Relaxed surfaces of GePt4Ag (P-1)

Miller indices refer to the conventional cell with roughly a = 5.5 Å, b = 5.5 Å, c = 27.9 Å, alpha = 90.0°, beta = 90.0°, gamma = 120.0°. A slab's termination, or an adsorbate's site, needn't be the most stable one. Unless it was free, the lattice is the bulk crystal's, which may come from another functional.

A (001) slab (8 Ag, 8 Ge and 32 Pt atoms), relaxed in RPBE:
48
Lattice="5.614 0 0 -2.7861 4.901 0 0 0 40.4655" pbc="T T F"
Ag 0.022 3.245 7.175
Ag 1.413 0.803 7.287
Ag 4.217 0.793 7.275
Ag 2.829 3.24 7.312
Pt -1.342 2.402 9.704
Pt 1.423 2.433 9.737
Pt 0.017 4.831 9.672
Pt -2.764 4.868 9.7
Ge 2.909 1.579 11.797
Pt 1.331 4.292 12.071
Pt 0.421 1.493 12.235
Pt -1.436 3.745 12.173
Pt 2.436 2.933 14.265
Ge -0.052 3.011 14.257
Pt 4.35 0.756 14.487
Pt 1.551 0.286 14.641
Pt -1.382 2.73 16.507
Ge -2.679 4.896 16.736
Pt 1.423 2.244 16.815
Pt 3.226 0.002 16.957
Pt -0.418 1.43 18.891
Ge 2.705 1.499 18.993
Pt -1.407 4.095 19.015
Pt 1.405 3.656 19.334
Pt 1.38 1.146 21.132
Pt 4.192 0.707 21.45
Ge 0.081 3.303 21.472
Pt 3.203 3.372 21.574
Pt -0.441 4.799 23.509
Pt 1.362 2.558 23.65
Ge 2.678 4.806 23.729
Pt 4.167 2.072 23.959
Pt 1.234 4.516 25.825
Pt -1.565 4.046 25.979
Ge 2.838 1.791 26.208
Pt 0.349 1.869 26.2
Pt 2.364 3.309 28.231
Pt 4.221 1.057 28.293
Pt 1.454 0.51 28.395
Ge -0.124 3.223 28.669
Pt 1.362 2.368 30.729
Pt 4.127 2.4 30.762
Pt 2.763 4.835 30.765
Pt -0.018 4.872 30.793
Ag -0.044 1.562 33.153
Ag -1.432 4.009 33.19
Ag 1.372 3.999 33.178
Ag 2.763 1.557 33.29

A (001) slab with O added as an adsorbate (8 Ag, 8 Ge, 1 O and 32 Pt atoms), relaxed in RPBE with the first 40 atoms held:
49
Lattice="5.614 0 0 -2.7861 4.901 0 0 0 40.4655" pbc="T T F"
Ag 0.022 3.245 5.925
Ag 1.413 0.803 6.037
Ag 4.217 0.793 6.025
Ag 2.829 3.24 6.062
Pt 0.017 4.831 8.422
Pt -1.342 2.402 8.454
Pt 1.423 2.433 8.487
Pt -2.764 4.868 8.45
Ge 2.909 1.579 10.547
Pt 1.331 4.292 10.821
Pt -1.436 3.745 10.923
Pt 0.421 1.493 10.985
Pt 2.436 2.933 13.015
Ge -0.052 3.011 13.007
Pt 4.35 0.756 13.237
Pt 1.551 0.286 13.391
Pt -1.382 2.73 15.257
Ge -2.679 4.896 15.486
Pt 1.423 2.244 15.565
Pt 3.226 0.002 15.707
Pt -0.418 1.43 17.641
Ge 2.705 1.499 17.743
Pt -1.407 4.095 17.765
Pt 1.405 3.656 18.084
Pt 1.38 1.146 19.882
Pt 4.192 0.707 20.2
Ge 0.081 3.303 20.222
Pt 3.203 3.372 20.324
Pt -0.441 4.799 22.259
Pt 1.362 2.558 22.4
Ge 2.678 4.806 22.479
Pt 4.167 2.072 22.709
Pt 1.234 4.516 24.575
Pt -1.565 4.046 24.729
Ge 2.838 1.791 24.958
Pt 0.349 1.869 24.95
Pt 4.221 1.057 27.043
Pt 2.364 3.309 26.981
Pt 1.454 0.51 27.145
Ge -0.124 3.223 27.419
Pt 1.231 2.365 29.434
Pt 3.988 2.404 29.48
Pt 2.61 4.808 29.461
Pt -0.177 4.854 29.673
Ag -0.144 1.476 31.785
Ag -1.514 3.929 32.031
Ag 1.251 3.925 31.972
Ag 2.667 1.419 32.121
O 2.653 3.112 33.393

A (001) slab with O added as an adsorbate (8 Ag, 8 Ge, 1 O and 32 Pt atoms), relaxed in RPBE with the first 40 atoms held:
49
Lattice="5.614 0 0 -2.7861 4.901 0 0 0 40.4655" pbc="T T F"
Ag 0.022 3.245 5.925
Ag 1.413 0.803 6.037
Ag 4.217 0.793 6.025
Ag 2.829 3.24 6.062
Pt 0.017 4.831 8.422
Pt -1.342 2.402 8.454
Pt 1.423 2.433 8.487
Pt -2.764 4.868 8.45
Ge 2.909 1.579 10.547
Pt 1.331 4.292 10.821
Pt -1.436 3.745 10.923
Pt 0.421 1.493 10.985
Pt 2.436 2.933 13.015
Ge -0.052 3.011 13.007
Pt 4.35 0.756 13.237
Pt 1.551 0.286 13.391
Pt -1.382 2.73 15.257
Ge -2.679 4.896 15.486
Pt 1.423 2.244 15.565
Pt 3.226 0.002 15.707
Pt -0.418 1.43 17.641
Ge 2.705 1.499 17.743
Pt -1.407 4.095 17.765
Pt 1.405 3.656 18.084
Pt 1.38 1.146 19.882
Pt 4.192 0.707 20.2
Ge 0.081 3.303 20.222
Pt 3.203 3.372 20.324
Pt -0.441 4.799 22.259
Pt 1.362 2.558 22.4
Ge 2.678 4.806 22.479
Pt 4.167 2.072 22.709
Pt 1.234 4.516 24.575
Pt -1.565 4.046 24.729
Ge 2.838 1.791 24.958
Pt 0.349 1.869 24.95
Pt 4.221 1.057 27.043
Pt 2.364 3.309 26.981
Pt 1.454 0.51 27.145
Ge -0.124 3.223 27.419
Pt 1.329 2.364 29.424
Pt 4.102 2.391 29.532
Pt 2.736 4.829 29.504
Pt -0.033 4.883 29.581
Ag 0.038 1.429 31.906
Ag -1.353 3.895 31.937
Ag 1.464 3.905 31.901
Ag 2.887 1.417 32.244
O 1.318 2.348 33.396

A (001) slab with O2H added as an adsorbate (8 Ag, 8 Ge, 1 H, 2 O and 32 Pt atoms), relaxed in RPBE with the first 40 atoms held:
51
Lattice="5.614 0 0 -2.7861 4.901 0 0 0 40.4655" pbc="T T F"
Ag 0.022 3.245 5.925
Ag 1.413 0.803 6.037
Ag 4.217 0.793 6.025
Ag 2.829 3.24 6.062
Pt 0.017 4.831 8.422
Pt -1.342 2.402 8.454
Pt 1.423 2.433 8.487
Pt -2.764 4.868 8.45
Ge 2.909 1.579 10.547
Pt 1.331 4.292 10.821
Pt -1.436 3.745 10.923
Pt 0.421 1.493 10.985
Pt 2.436 2.933 13.015
Ge -0.052 3.011 13.007
Pt 4.35 0.756 13.237
Pt 1.551 0.286 13.391
Pt -1.382 2.73 15.257
Ge -2.679 4.896 15.486
Pt 1.423 2.244 15.565
Pt 3.226 0.002 15.707
Pt -0.418 1.43 17.641
Ge 2.705 1.499 17.743
Pt -1.407 4.095 17.765
Pt 1.405 3.656 18.084
Pt 1.38 1.146 19.882
Pt 4.192 0.707 20.2
Ge 0.081 3.303 20.222
Pt 3.203 3.372 20.324
Pt -0.441 4.799 22.259
Pt 1.362 2.558 22.4
Ge 2.678 4.806 22.479
Pt 4.167 2.072 22.709
Pt 1.234 4.516 24.575
Pt -1.565 4.046 24.729
Ge 2.838 1.791 24.958
Pt 0.349 1.869 24.95
Pt 4.221 1.057 27.043
Pt 2.364 3.309 26.981
Pt 1.454 0.51 27.145
Ge -0.124 3.223 27.419
Pt 1.303 2.4 29.455
Pt 4.051 2.433 29.495
Pt 2.699 4.847 29.49
Pt 2.718 0.008 29.613
Ag -0.142 1.578 31.788
Ag -1.502 4.038 31.938
Ag 1.275 4.03 31.973
Ag 2.673 1.57 32.109
O 2.076 3.006 33.909
O 3.361 3.643 34.337
H 3.025 4.424 34.821
